Relaxed structures from a DFT study of Ta((CH3)3CN)N adsorbed on N-terminated ε-TaN(10-11)

They can include metastable forms and reference structures, such as a clean host or a free molecule. Learned potentials proposed many of the starting structures, and made any amorphous part.

A slab (C4H9N50Ta49), relaxed in rev-vdW-DF2 with the first 56 atoms held:
112
Lattice="10.7408 0 0 0 10.4199 0 0 0 27.5" pbc="T T F"
N 3.712 1.023 6
N 9.083 3.628 6
N 3.712 6.233 6
N 9.083 8.838 6
Ta 5.541 0 6.553
Ta 0.17 2.605 6.553
Ta 5.541 5.21 6.553
Ta 0.17 7.815 6.553
Ta 2.224 0 6.961
N 7.594 0.559 6.961
Ta 7.594 2.605 6.961
N 2.224 3.164 6.961
Ta 2.224 5.21 6.961
N 7.594 5.769 6.961
Ta 7.594 7.815 6.961
N 2.224 8.374 6.961
Ta 9.648 0 7.369
Ta 4.277 2.605 7.369
Ta 9.648 5.21 7.369
Ta 4.277 7.815 7.369
N 0.735 1.023 7.922
N 6.106 3.628 7.922
N 0.735 6.233 7.922
N 6.106 8.838 7.922
N 5.292 1.023 8.447
N 10.662 3.628 8.447
N 5.292 6.233 8.447
N 10.662 8.838 8.447
Ta 7.12 0 9
Ta 1.75 2.605 9
Ta 7.12 5.21 9
Ta 1.75 7.815 9
Ta 3.803 0 9.408
N 9.174 0.559 9.408
Ta 9.174 2.605 9.408
N 3.803 3.164 9.408
Ta 3.803 5.21 9.408
N 9.174 5.769 9.408
Ta 9.174 7.815 9.408
N 3.803 8.374 9.408
Ta 0.486 0 9.816
Ta 5.857 2.605 9.816
Ta 0.486 5.21 9.816
Ta 5.857 7.815 9.816
N 2.315 1.023 10.369
N 7.685 3.628 10.369
N 2.315 6.233 10.369
N 7.685 8.838 10.369
N 6.872 1.023 10.894
N 1.501 3.628 10.894
N 6.872 6.233 10.894
N 1.501 8.838 10.894
Ta 8.7 0 11.447
Ta 3.33 2.605 11.447
Ta 8.7 5.21 11.447
Ta 3.33 7.815 11.447
N 0.004 0.554 11.847
N 5.38 3.166 11.844
Ta 0.027 7.792 11.85
N 5.389 8.369 11.846
Ta 0.013 2.599 11.861
Ta 5.387 5.206 11.865
N 0.022 5.75 11.868
Ta 5.396 10.412 11.861
Ta 7.452 2.582 12.276
Ta 2.084 5.225 12.283
Ta 7.45 7.811 12.258
Ta 2.056 10.412 12.267
N 3.878 1.007 12.783
N 9.262 3.628 12.811
N 3.897 6.247 12.807
N 9.287 8.829 12.785
N 8.414 6.2 13.329
N 3.05 8.822 13.337
N 8.441 0.995 13.383
N 3.017 3.603 13.353
Ta 4.877 2.602 13.877
Ta 10.366 5.197 13.941
Ta 4.986 7.849 13.911
Ta 10.353 10.404 13.925
N 1.629 0.549 14.345
Ta 1.461 2.563 14.253
N 6.933 3.167 14.275
Ta 6.866 5.238 14.274
N 1.652 5.81 14.334
Ta 1.501 7.812 14.274
N 7.036 8.385 14.312
Ta 6.893 10.38 14.257
Ta 3.726 0.009 14.593
Ta 9.105 7.832 14.589
Ta 3.769 5.205 14.683
Ta 9.04 2.604 14.801
N 5.419 6.283 15.124
N 0.032 3.566 15.164
N 0.003 8.779 15.169
N 5.415 0.978 15.295
N 4.687 3.704 15.719
Ta 6.323 2.575 16.149
N 8.293 2.675 16.677
H 8.695 5.304 17.424
H 10.22 4.413 17.579
H 6.475 4.189 17.946
C 8.466 3.223 18.027
C 9.227 4.552 18.027
H 10.203 2.014 18.467
H 6.476 2.474 18.617
C 7.033 3.443 18.565
H 8.662 1.23 18.889
C 9.203 2.189 18.888
H 9.343 4.934 19.054
H 6.995 3.846 19.588
H 9.31 2.542 19.925

A slab (C4H9N50Ta49), relaxed in rev-vdW-DF2 with the first 56 atoms held:
112
Lattice="10.7408 0 0 0 10.4199 0 0 0 27.5" pbc="T T F"
N 3.712 1.023 6
N 9.083 3.628 6
N 3.712 6.233 6
N 9.083 8.838 6
Ta 5.541 0 6.553
Ta 0.17 2.605 6.553
Ta 5.541 5.21 6.553
Ta 0.17 7.815 6.553
Ta 2.224 0 6.961
N 7.594 0.559 6.961
Ta 7.594 2.605 6.961
N 2.224 3.164 6.961
Ta 2.224 5.21 6.961
N 7.594 5.769 6.961
Ta 7.594 7.815 6.961
N 2.224 8.374 6.961
Ta 9.648 0 7.369
Ta 4.277 2.605 7.369
Ta 9.648 5.21 7.369
Ta 4.277 7.815 7.369
N 0.735 1.023 7.922
N 6.106 3.628 7.922
N 0.735 6.233 7.922
N 6.106 8.838 7.922
N 5.292 1.023 8.447
N 10.662 3.628 8.447
N 5.292 6.233 8.447
N 10.662 8.838 8.447
Ta 7.12 0 9
Ta 1.75 2.605 9
Ta 7.12 5.21 9
Ta 1.75 7.815 9
Ta 3.803 0 9.408
N 9.174 0.559 9.408
Ta 9.174 2.605 9.408
N 3.803 3.164 9.408
Ta 3.803 5.21 9.408
N 9.174 5.769 9.408
Ta 9.174 7.815 9.408
N 3.803 8.374 9.408
Ta 0.486 0 9.816
Ta 5.857 2.605 9.816
Ta 0.486 5.21 9.816
Ta 5.857 7.815 9.816
N 2.315 1.023 10.369
N 7.685 3.628 10.369
N 2.315 6.233 10.369
N 7.685 8.838 10.369
N 6.872 1.023 10.894
N 1.501 3.628 10.894
N 6.872 6.233 10.894
N 1.501 8.838 10.894
Ta 8.7 0 11.447
Ta 3.33 2.605 11.447
Ta 8.7 5.21 11.447
Ta 3.33 7.815 11.447
N 0.004 0.554 11.847
N 5.38 3.166 11.844
Ta 0.027 7.792 11.85
N 5.389 8.369 11.846
Ta 0.013 2.599 11.861
Ta 5.386 5.206 11.865
N 0.022 5.75 11.868
Ta 5.396 10.412 11.861
Ta 7.452 2.582 12.276
Ta 2.084 5.225 12.283
Ta 7.45 7.811 12.258
Ta 2.057 10.412 12.267
N 3.878 1.007 12.783
N 9.262 3.628 12.811
N 3.897 6.247 12.807
N 9.287 8.828 12.785
N 8.414 6.2 13.329
N 3.05 8.822 13.337
N 8.441 0.994 13.383
N 3.017 3.603 13.353
Ta 4.877 2.602 13.877
Ta 10.365 5.196 13.942
Ta 4.986 7.849 13.911
Ta 10.353 10.404 13.925
N 1.629 0.548 14.345
Ta 1.461 2.562 14.252
N 6.934 3.167 14.276
Ta 6.866 5.238 14.275
N 1.652 5.81 14.334
Ta 1.502 7.812 14.274
N 7.035 8.385 14.311
Ta 6.893 10.38 14.257
Ta 3.726 0.009 14.593
Ta 9.105 7.831 14.59
Ta 3.769 5.204 14.683
Ta 9.04 2.602 14.801
N 5.419 6.283 15.123
N 0.032 3.564 15.164
N 0.003 8.778 15.169
N 5.416 0.979 15.296
N 4.687 3.704 15.72
Ta 6.324 2.576 16.149
N 8.295 2.661 16.678
H 8.774 5.267 17.43
H 10.27 4.335 17.618
H 6.511 4.215 17.938
C 8.473 3.196 18.032
C 9.272 4.502 18.046
H 10.167 1.927 18.476
H 6.459 2.499 18.607
C 7.043 3.454 18.56
H 8.599 1.196 18.89
C 9.171 2.136 18.893
H 9.378 4.883 19.074
H 7.008 3.853 19.585
H 9.287 2.483 19.932

A slab (C4H9N50Ta49), relaxed in rev-vdW-DF2 with the first 56 atoms held:
112
Lattice="10.7408 0 0 0 10.4199 0 0 0 27.5" pbc="T T F"
N 3.712 1.023 6
N 9.083 3.628 6
N 3.712 6.233 6
N 9.083 8.838 6
Ta 5.541 0 6.553
Ta 0.17 2.605 6.553
Ta 5.541 5.21 6.553
Ta 0.17 7.815 6.553
Ta 2.224 0 6.961
N 7.594 0.559 6.961
Ta 7.594 2.605 6.961
N 2.224 3.164 6.961
Ta 2.224 5.21 6.961
N 7.594 5.769 6.961
Ta 7.594 7.815 6.961
N 2.224 8.374 6.961
Ta 9.648 0 7.369
Ta 4.277 2.605 7.369
Ta 9.648 5.21 7.369
Ta 4.277 7.815 7.369
N 0.735 1.023 7.922
N 6.106 3.628 7.922
N 0.735 6.233 7.922
N 6.106 8.838 7.922
N 5.292 1.023 8.447
N 10.662 3.628 8.447
N 5.292 6.233 8.447
N 10.662 8.838 8.447
Ta 7.12 0 9
Ta 1.75 2.605 9
Ta 7.12 5.21 9
Ta 1.75 7.815 9
Ta 3.803 0 9.408
N 9.174 0.559 9.408
Ta 9.174 2.605 9.408
N 3.803 3.164 9.408
Ta 3.803 5.21 9.408
N 9.174 5.769 9.408
Ta 9.174 7.815 9.408
N 3.803 8.374 9.408
Ta 0.486 0 9.816
Ta 5.857 2.605 9.816
Ta 0.486 5.21 9.816
Ta 5.857 7.815 9.816
N 2.315 1.023 10.369
N 7.685 3.628 10.369
N 2.315 6.233 10.369
N 7.685 8.838 10.369
N 6.872 1.023 10.894
N 1.501 3.628 10.894
N 6.872 6.233 10.894
N 1.501 8.838 10.894
Ta 8.7 0 11.447
Ta 3.33 2.605 11.447
Ta 8.7 5.21 11.447
Ta 3.33 7.815 11.447
N 0.022 0.582 11.8
Ta 5.388 5.204 11.845
Ta 5.393 10.418 11.85
Ta 0.006 2.611 11.861
N 5.386 3.161 11.858
N 0.006 5.756 11.868
Ta 0.024 7.798 11.863
N 5.388 8.38 11.858
Ta 2.084 10.413 12.248
Ta 7.447 2.614 12.275
Ta 2.058 5.203 12.266
Ta 7.452 7.82 12.274
N 3.917 1.025 12.791
N 9.248 3.633 12.823
N 3.895 6.231 12.789
N 9.278 8.823 12.812
N 8.43 0.986 13.321
N 3.033 3.604 13.339
N 3.034 8.799 13.339
N 8.425 6.215 13.405
Ta 10.388 10.392 13.822
Ta 4.979 2.622 13.946
Ta 4.962 7.856 13.917
Ta 10.342 5.164 13.952
N 1.655 0.593 14.28
Ta 1.474 2.595 14.266
N 6.974 3.216 14.289
Ta 6.831 5.212 14.251
N 1.613 5.779 14.325
Ta 1.472 7.801 14.278
N 6.968 8.454 14.265
Ta 6.942 0.046 14.44
Ta 3.739 0.034 14.593
Ta 3.712 5.249 14.59
Ta 9.012 2.448 14.731
Ta 8.995 7.84 14.763
N 5.327 1.007 15.19
N 10.699 3.509 15.172
N 5.353 6.202 15.15
N 0.061 8.889 15.227
N 8.186 1.108 16.052
Ta 9.482 10.157 16.395
N 8.607 8.398 16.692
H 5.855 8.005 16.814
H 7.365 6.029 17.259
H 6.266 9.621 17.472
C 6.312 8.535 17.659
C 7.762 8.08 17.868
C 7.814 6.567 18.108
H 8.854 6.227 18.221
H 5.713 8.321 18.559
H 7.25 6.305 19.017
H 8.302 9.906 18.958
C 8.342 8.809 19.095
H 9.386 8.507 19.271
H 7.758 8.58 19.999

A slab (C4H9N50Ta49), relaxed in rev-vdW-DF2 with the first 56 atoms held:
112
Lattice="10.7408 0 0 0 10.4199 0 0 0 27.5" pbc="T T F"
N 3.712 1.023 6
N 9.083 3.628 6
N 3.712 6.233 6
N 9.083 8.838 6
Ta 5.541 0 6.553
Ta 0.17 2.605 6.553
Ta 5.541 5.21 6.553
Ta 0.17 7.815 6.553
Ta 2.224 0 6.961
N 7.594 0.559 6.961
Ta 7.594 2.605 6.961
N 2.224 3.164 6.961
Ta 2.224 5.21 6.961
N 7.594 5.769 6.961
Ta 7.594 7.815 6.961
N 2.224 8.374 6.961
Ta 9.648 0 7.369
Ta 4.277 2.605 7.369
Ta 9.648 5.21 7.369
Ta 4.277 7.815 7.369
N 0.735 1.023 7.922
N 6.106 3.628 7.922
N 0.735 6.233 7.922
N 6.106 8.838 7.922
N 5.292 1.023 8.447
N 10.662 3.628 8.447
N 5.292 6.233 8.447
N 10.662 8.838 8.447
Ta 7.12 0 9
Ta 1.75 2.605 9
Ta 7.12 5.21 9
Ta 1.75 7.815 9
Ta 3.803 0 9.408
N 9.174 0.559 9.408
Ta 9.174 2.605 9.408
N 3.803 3.164 9.408
Ta 3.803 5.21 9.408
N 9.174 5.769 9.408
Ta 9.174 7.815 9.408
N 3.803 8.374 9.408
Ta 0.486 0 9.816
Ta 5.857 2.605 9.816
Ta 0.486 5.21 9.816
Ta 5.857 7.815 9.816
N 2.315 1.023 10.369
N 7.685 3.628 10.369
N 2.315 6.233 10.369
N 7.685 8.838 10.369
N 6.872 1.023 10.894
N 1.501 3.628 10.894
N 6.872 6.233 10.894
N 1.501 8.838 10.894
Ta 8.7 0 11.447
Ta 3.33 2.605 11.447
Ta 8.7 5.21 11.447
Ta 3.33 7.815 11.447
N 0.005 0.554 11.847
N 5.38 3.166 11.844
Ta 0.027 7.792 11.85
N 5.389 8.369 11.846
Ta 0.013 2.599 11.861
Ta 5.386 5.206 11.865
N 0.022 5.75 11.868
Ta 5.396 10.412 11.861
Ta 7.452 2.582 12.276
Ta 2.084 5.225 12.283
Ta 7.45 7.811 12.258
Ta 2.057 10.412 12.267
N 3.878 1.007 12.783
N 9.262 3.628 12.811
N 3.897 6.247 12.807
N 9.287 8.828 12.785
N 8.414 6.2 13.329
N 3.05 8.822 13.337
N 8.441 0.994 13.383
N 3.017 3.603 13.353
Ta 4.877 2.602 13.877
Ta 10.366 5.196 13.941
Ta 4.986 7.849 13.911
Ta 10.353 10.404 13.925
N 1.629 0.548 14.345
Ta 1.461 2.562 14.252
N 6.934 3.167 14.275
Ta 6.866 5.238 14.274
N 1.652 5.81 14.334
Ta 1.502 7.812 14.274
N 7.036 8.385 14.311
Ta 6.893 10.381 14.257
Ta 3.727 0.009 14.593
Ta 9.105 7.832 14.59
Ta 3.769 5.205 14.683
Ta 9.04 2.602 14.801
N 5.419 6.283 15.123
N 0.032 3.564 15.164
N 0.003 8.778 15.169
N 5.416 0.979 15.296
N 4.686 3.704 15.719
Ta 6.324 2.577 16.149
N 8.295 2.667 16.679
H 8.772 5.284 17.401
H 10.268 4.354 17.606
H 6.508 4.238 17.913
C 8.469 3.22 18.028
C 9.268 4.526 18.028
H 10.162 1.958 18.495
C 7.037 3.484 18.547
H 6.454 2.531 18.605
H 8.593 1.231 18.911
C 9.165 2.171 18.904
H 9.371 4.92 19.052
H 6.998 3.897 19.566
H 9.275 2.531 19.939
